Relaxed surfaces of WTc3 (P63/mmc)

Miller indices refer to the conventional cell with roughly a = 5.5 Å, c = 4.5 Å. A slab's termination, or an adsorbate's site, needn't be the most stable one. Unless it was free, the lattice is the bulk crystal's, which may come from another functional.

A (0001) slab (18 Tc and 6 W atoms), relaxed in r2SCAN:
24
Lattice="5.5228 0 0 -2.7614 4.7829 0 0 0 25.8513" pbc="T T F"
Tc 0 1.584 7.426
Tc -1.39 3.991 7.426
Tc 1.39 3.991 7.426
W 2.761 1.594 7.56
W 0 3.189 9.448
Tc 1.367 0.789 9.576
Tc 4.156 0.789 9.576
Tc 2.761 3.205 9.576
W 2.761 1.594 11.734
Tc 0 1.618 11.879
Tc -1.36 3.974 11.879
Tc 1.36 3.974 11.879
Tc 1.401 0.809 13.973
Tc 4.122 0.809 13.973
Tc 2.761 3.165 13.973
W 0 3.189 14.117
Tc 0 1.578 16.275
Tc -1.395 3.994 16.275
Tc 1.395 3.994 16.275
W 2.761 1.594 16.403
W 0 3.189 18.291
Tc 1.372 0.792 18.426
Tc 4.151 0.792 18.426
Tc 2.761 3.199 18.426

A (10-10) slab (18 Tc and 6 W atoms), relaxed in r2SCAN with the first 8 atoms held:
24
Lattice="4.4445 0 0 0 5.5228 0 0 0 27.492" pbc="T T F"
Tc 3.333 1.379 12.153
Tc 3.333 4.144 12.153
W 1.111 0 12.949
Tc 1.111 2.761 12.951
Tc 3.333 0 14.541
W 3.333 2.761 14.543
Tc 1.111 1.383 15.339
Tc 1.111 4.14 15.339
Tc 3.333 1.373 7.476
Tc 3.333 4.15 7.476
Tc 1.111 0 8.156
W 1.111 2.761 8.243
W 3.333 0 9.736
Tc 3.333 2.761 9.75
Tc 1.111 1.366 10.546
Tc 1.111 4.156 10.546
Tc 3.333 1.395 16.946
Tc 3.333 4.128 16.946
Tc 1.111 0 17.742
W 1.111 2.761 17.756
W 3.333 0 19.249
Tc 3.333 2.761 19.336
Tc 1.111 1.389 20.016
Tc 1.111 4.134 20.016

A (11-20) slab (24 Tc and 8 W atoms), relaxed in r2SCAN with the first 16 atoms held:
32
Lattice="4.4445 0 0 0 9.5658 0 0 0 24.4069" pbc="T T F"
W 1.111 1.594 10.131
Tc 3.333 3.186 10.131
Tc 1.111 6.38 10.131
W 3.333 7.971 10.131
Tc 3.333 0.798 11.51
Tc 1.111 3.985 11.514
Tc 3.333 5.581 11.514
Tc 1.111 8.767 11.51
Tc 1.111 1.597 12.893
W 3.333 3.189 12.893
W 1.111 6.377 12.893
Tc 3.333 7.969 12.893
Tc 3.333 0.798 14.276
Tc 1.111 3.985 14.271
Tc 3.333 5.581 14.271
Tc 1.111 8.767 14.276
Tc 1.111 1.606 7.543
Tc 3.333 7.96 7.543
W 3.333 3.17 7.569
W 1.111 6.396 7.569
Tc 3.333 0.908 8.656
Tc 1.111 3.9 8.696
Tc 3.333 5.666 8.696
Tc 1.111 8.657 8.656
W 1.111 1.492 15.681
W 3.333 8.074 15.681
Tc 3.333 3.262 15.763
Tc 1.111 6.304 15.763
Tc 1.111 4.018 16.809
Tc 3.333 5.548 16.809
Tc 3.333 0.699 16.9
Tc 1.111 8.867 16.9

A (20-21) slab (30 Tc and 10 W atoms), relaxed in r2SCAN with the first 8 atoms held:
40
Lattice="5.5228 0 0 2.7614 10.0941 0 0 0 23.5168" pbc="T T F"
Tc 1.379 3.004 11.582
Tc 4.144 3.004 11.582
Tc 5.523 8.05 11.585
W 2.761 8.051 11.583
Tc 1.379 0.291 11.935
Tc 4.144 0.291 11.935
Tc 2.761 5.34 11.932
W 5.523 5.338 11.934
Tc 5.521 0.138 7.306
Tc 1.472 5.314 7.46
Tc 4.048 5.314 7.461
W 2.759 0.504 7.601
Tc 5.522 7.337 7.643
Tc 1.3 2.662 7.732
Tc 4.221 2.662 7.731
W 2.761 7.768 7.833
W 2.761 4.064 9.471
Tc 5.522 4.168 9.547
Tc 4.174 9.154 9.466
Tc 6.87 9.154 9.467
W 5.523 1.289 9.63
Tc 2.761 1.44 9.832
Tc 4.128 6.428 9.792
Tc 6.917 6.428 9.791
Tc 2.761 1.856 13.684
Tc 4.156 6.961 13.725
Tc 6.89 6.962 13.725
W 5.523 2.006 13.887
Tc 1.414 4.236 14.05
Tc 2.762 9.222 13.97
W 5.523 9.326 14.046
Tc 4.11 4.235 14.051
W 5.523 5.621 15.684
Tc 1.302 0.633 15.786
Tc 4.222 0.634 15.785
W 2.763 2.791 15.916
Tc 2.762 6.052 15.874
Tc 4.236 8.076 16.056
Tc 6.812 8.075 16.056
Tc 5.525 3.158 16.211
